Relaxed structures: F-43m CdS(110) on P-3m1 Ba3MgNb2O9(11-20)

3 cells of CdS(110) on 1 of Ba3MgNb2O9(11-20), with [1-1-2] along [0001]; the film is strained by −1.5% and −1.7% in the plane and +1.8% along its normal. The learned potential PET-MAD placed the film on the substrate, for up to three pairs of terminations. DFT then relaxed up to 6 Å on each side of the interface, with the rest of the substrate held and the rest of the film rigid, and the same atoms of each slab alone.

The interface (21 Ba, 33 Cd, 7 Mg, 14 Nb, 63 O and 33 S atoms), relaxed in r2SCAN+rVV10:
171
Lattice="7.0718 0 0 0 9.9798 0 0 0 56" pbc="T T F"
O 4.806 4.136 6.644
O 2.356 5.951 6.722
O 0.17 2.381 6.931
Ba 2.38 3.408 7.651
Nb 5.79 3.184 7.819
O 4.673 1.572 7.916
O 2.204 8.438 7.933
Ba 4.766 6.402 7.979
Ba 0.015 0.077 8.126
O 0.069 5.145 8.053
Nb 1.397 6.604 8.107
Mg 3.486 9.957 8.299
O 2.245 0.911 9.439
O 4.799 4.097 9.377
O 7.027 7.564 9.352
O 4.769 9.073 9.438
O 2.428 5.938 9.487
O 6.997 2.426 9.595
Ba 7.038 4.958 10.85
Nb 1.239 1.742 10.885
Ba 4.705 1.726 10.888
O 2.304 3.313 10.9
Mg 3.589 4.96 10.881
O 4.804 6.685 10.908
Nb 5.828 8.313 10.895
O 0.001 9.942 10.9
Ba 2.358 8.35 10.978
O 2.307 0.854 12.298
O 0 2.495 12.337
O 0 7.485 12.337
O 4.765 9.126 12.298
O 4.765 4.136 12.376
O 2.307 5.844 12.376
Ba 0 0 13.778
Mg 3.536 0 13.778
O 4.765 1.708 13.778
Ba 2.356 3.327 13.778
Nb 5.804 3.327 13.778
O 0 4.99 13.778
Nb 1.267 6.653 13.778
Ba 4.716 6.653 13.778
O 2.307 8.271 13.778
O 0 2.495 15.218
O 4.765 4.136 15.179
O 2.307 5.844 15.179
O 0 7.485 15.218
O 2.307 0.854 15.257
O 4.765 9.126 15.257
O 0 0 16.659
Nb 1.267 1.663 16.659
Ba 4.716 1.663 16.659
O 2.307 3.282 16.659
Ba 0 4.99 16.659
Mg 3.536 4.99 16.659
O 4.765 6.698 16.659
Ba 2.356 8.316 16.659
Nb 5.804 8.316 16.659
O 2.307 0.854 18.06
O 0 2.495 18.099
O 4.765 4.136 18.138
O 2.307 5.844 18.138
O 0 7.485 18.099
O 4.765 9.126 18.06
Ba 0 0 19.54
Mg 3.536 0 19.54
O 4.765 1.708 19.54
Ba 2.356 3.327 19.54
Nb 5.804 3.327 19.54
O 0 4.99 19.54
Nb 1.267 6.653 19.54
Ba 4.716 6.653 19.54
O 2.307 8.271 19.54
O 4.765 4.136 20.941
O 2.307 5.844 20.941
O 2.307 0.854 21.019
O 0 2.495 20.98
O 0 7.485 20.98
O 4.765 9.126 21.019
Nb 1.264 1.721 22.448
Ba 4.711 1.702 22.413
O 2.319 3.299 22.395
Mg 3.584 4.946 22.405
Ba 7.062 4.953 22.425
O 4.785 6.693 22.387
Ba 2.355 8.35 22.378
Nb 5.818 8.323 22.409
O 7.068 9.941 22.445
O 7.042 2.5 23.733
O 2.255 0.927 23.895
O 4.834 4.103 23.882
O 2.423 5.849 23.872
O 7.047 7.474 23.921
O 4.768 9.062 23.891
Mg 3.462 9.975 25.148
O 4.711 1.63 25.204
Ba 4.771 6.442 25.168
Nb 1.365 6.581 25.195
O 2.157 8.416 25.194
O 0.132 5.065 25.303
Ba 7.042 9.911 25.295
Nb 5.817 3.154 25.364
Ba 2.393 3.339 25.662
O 0.087 2.228 26.38
O 4.85 4.126 26.633
O 2.446 6.274 26.67
S 2.924 0.475 27.78
S 5.733 7.543 27.893
Cd 3.142 7.87 28.113
Cd 5.86 5 28.409
Cd 0.763 1.754 28.506
S 1.12 4.172 28.457
Cd 4.123 1.427 29.891
S 4.474 3.949 30.239
Cd 6.696 8.098 30.181
S 6.527 0.636 30.261
S 2.057 7.432 30.323
Cd 2.18 4.931 30.528
S 3.185 0.789 32.232
Cd 0.746 1.451 32.303
S 5.559 7.317 32.31
S 0.836 3.969 32.413
Cd 5.538 4.779 32.358
Cd 3.216 8.266 32.414
S 6.715 0.695 34.438
Cd 4.322 1.497 34.44
S 4.358 4.021 34.438
Cd 1.965 4.824 34.44
S 2 7.348 34.438
Cd 6.679 8.15 34.44
S 3.179 0.695 36.548
Cd 0.786 1.497 36.55
S 0.822 4.021 36.548
Cd 5.501 4.824 36.55
S 5.536 7.348 36.548
Cd 3.143 8.15 36.55
S 6.715 0.695 38.658
Cd 4.322 1.497 38.66
S 4.358 4.021 38.658
Cd 1.965 4.824 38.66
S 2 7.348 38.658
Cd 6.679 8.15 38.66
S 3.179 0.695 40.768
Cd 0.786 1.497 40.77
S 0.822 4.021 40.768
Cd 5.501 4.824 40.77
S 5.536 7.348 40.768
Cd 3.143 8.15 40.77
S 6.715 0.695 42.878
Cd 4.322 1.497 42.879
S 4.358 4.021 42.878
Cd 1.965 4.824 42.879
S 2 7.348 42.878
Cd 6.679 8.15 42.879
Cd 0.828 1.523 44.929
Cd 5.543 4.849 44.929
Cd 3.186 8.176 44.929
S 3.22 0.719 45.02
S 0.862 4.045 45.02
S 5.577 7.372 45.02
S 6.727 0.7 47.018
S 4.37 4.027 47.018
S 2.013 7.353 47.018
Cd 4.34 1.507 47.202
Cd 1.983 4.834 47.202
Cd 6.697 8.16 47.202
Cd 1.153 1.749 48.685
Cd 5.867 5.075 48.685
Cd 3.51 8.402 48.685
S 3.296 0.769 49.354
S 0.939 4.096 49.354
S 5.653 7.422 49.354

The strained slab of F-43m CdS(110) alone (33 Cd and 33 S atoms), relaxed in r2SCAN+rVV10:
66
Lattice="7.0718 0 0 0 9.9798 0 0 0 34.56" pbc="T T F"
S 3.29 0.762 6.585
S 0.932 4.089 6.585
S 5.647 7.416 6.585
Cd 1.143 1.739 7.248
Cd 5.858 5.066 7.248
Cd 3.501 8.392 7.248
Cd 4.332 1.505 8.735
Cd 1.975 4.832 8.735
Cd 6.689 8.158 8.735
S 6.721 0.698 8.919
S 4.363 4.025 8.919
S 2.006 7.351 8.919
S 3.214 0.717 10.918
S 0.856 4.043 10.918
S 5.571 7.37 10.918
Cd 0.822 1.519 11.009
Cd 5.536 4.846 11.009
Cd 3.179 8.172 11.009
S 6.708 0.691 13.059
Cd 4.315 1.493 13.061
S 4.351 4.018 13.059
Cd 1.958 4.82 13.061
S 1.993 7.344 13.059
Cd 6.672 8.147 13.061
S 3.172 0.691 15.169
Cd 0.779 1.493 15.171
S 0.815 4.018 15.169
Cd 5.494 4.82 15.171
S 5.529 7.344 15.169
Cd 3.136 8.147 15.171
S 6.708 0.691 17.279
Cd 4.315 1.493 17.281
S 4.351 4.018 17.279
Cd 1.958 4.82 17.281
S 1.993 7.344 17.279
Cd 6.672 8.147 17.281
S 3.172 0.691 19.389
Cd 0.779 1.493 19.391
S 0.815 4.018 19.389
Cd 5.494 4.82 19.391
S 5.529 7.344 19.389
Cd 3.136 8.147 19.391
S 6.708 0.691 21.499
Cd 4.315 1.493 21.501
S 4.351 4.018 21.499
Cd 1.958 4.82 21.501
S 1.993 7.344 21.499
Cd 6.672 8.147 21.501
S 3.212 0.715 23.641
Cd 0.821 1.519 23.55
S 0.855 4.042 23.641
Cd 5.536 4.845 23.55
S 5.57 7.368 23.641
Cd 3.179 8.172 23.55
S 6.721 0.696 25.639
S 4.363 4.023 25.639
S 2.006 7.349 25.639
Cd 4.333 1.503 25.824
Cd 1.976 4.83 25.824
Cd 6.69 8.156 25.824
Cd 1.145 1.745 27.306
Cd 5.86 5.071 27.306
Cd 3.503 8.398 27.306
S 3.289 0.765 27.975
S 0.932 4.092 27.975
S 5.646 7.418 27.975
